Relaxed surfaces of KAg2VS4 (I-42m)

Miller indices refer to the conventional cell with roughly a = 6.7 Å, c = 8.1 Å. A slab's termination, or an adsorbate's site, needn't be the most stable one. Unless it was free, the lattice is the bulk crystal's, which may come from another functional.

A (001) slab (12 Ag, 6 K, 24 S and 6 V atoms), relaxed in r2SCAN with the first 20 atoms held:
48
Lattice="9.3849 0 0 0 9.3849 0 0 0 28.3386" pbc="T T F"
Ag 2.346 2.346 12.04
Ag 7.039 2.346 12.04
Ag 2.346 7.039 12.04
Ag 7.039 7.039 12.04
S 2.923 0 12.924
S 6.462 0 12.924
S 1.769 4.692 12.924
S 7.616 4.692 12.924
K 0 0 14.169
V 4.692 0 14.169
V 0 4.692 14.169
K 4.692 4.692 14.169
S 4.692 1.769 15.414
S 0 2.923 15.414
S 0 6.462 15.414
S 4.692 7.616 15.414
Ag 2.346 2.346 16.299
Ag 7.039 2.346 16.299
Ag 2.346 7.039 16.299
Ag 7.039 7.039 16.299
S 8.12 0 8.34
S 5.957 4.692 8.34
S 2.17 0 8.467
S 2.523 4.692 8.467
Ag 2.346 2.346 9.246
Ag 2.346 7.039 9.246
V 0.299 0 9.671
K 5.23 0 9.741
V 4.394 4.692 9.671
K 8.847 4.692 9.741
S 0.055 1.795 10.949
S 4.638 2.898 10.949
S 4.638 6.487 10.949
S 0.055 7.59 10.949
S 7.909 0 17.182
S 6.168 4.692 17.182
S 2.087 0 17.361
S 2.605 4.692 17.361
K 5.094 0 18.482
K 8.983 4.692 18.482
V 0.241 0 18.553
V 4.451 4.692 18.553
Ag 2.346 2.346 19.254
Ag 2.346 7.039 19.254
S 0.07 1.746 19.795
S 4.623 2.946 19.795
S 4.623 6.439 19.795
S 0.07 7.639 19.795

A (101) slab (12 Ag, 6 K, 24 S and 6 V atoms), relaxed in r2SCAN:
48
Lattice="6.6361 0 0 0 10.7987 0 0 0 31.2656" pbc="T T F"
K 0.121 0.374 8.005
S 5.488 3.222 8.492
S 1.993 8.744 8.612
Ag 0.185 7.465 9.645
Ag 3.728 2.292 9.971
S 1.181 5.165 10.184
S 4.57 10.561 10.213
V 6.6 3.419 10.318
V 3.266 8.844 10.359
S 4.523 7.075 10.502
S 1.341 1.718 10.573
Ag 3.304 5.053 11.583
Ag 0.034 10.474 11.678
S 5.279 3.496 12.076
S 2.059 8.987 12.166
K 6.559 6.749 13.039
K 3.224 1.272 13.162
S 2.006 4.494 13.836
S 5.37 9.877 13.886
Ag 6.58 3.043 14.293
Ag 3.305 8.399 14.344
S 4.533 6.41 15.405
S 1.156 1.068 15.484
V 3.253 4.674 15.596
V 6.571 10.089 15.67
S 4.474 2.896 15.782
S 1.215 8.352 15.861
Ag 6.623 6.363 16.921
Ag 3.262 0.92 16.973
S 2.052 4.885 17.38
S 5.324 10.268 17.43
K 6.542 2.692 18.104
K 3.241 8.013 18.227
S 5.378 5.776 19.099
S 1.96 0.468 19.19
Ag 3.352 4.289 19.588
Ag 6.622 9.709 19.682
S 4.659 2.245 20.692
S 1.205 7.687 20.764
V 3.282 0.545 20.948
V 6.584 5.918 20.907
S 1.252 4.202 21.053
S 4.499 9.597 21.081
Ag 0.41 1.672 21.295
Ag 3.503 7.298 21.62
S 5.311 6.018 22.654
S 2.169 0.742 22.773
K 3.439 3.59 23.26
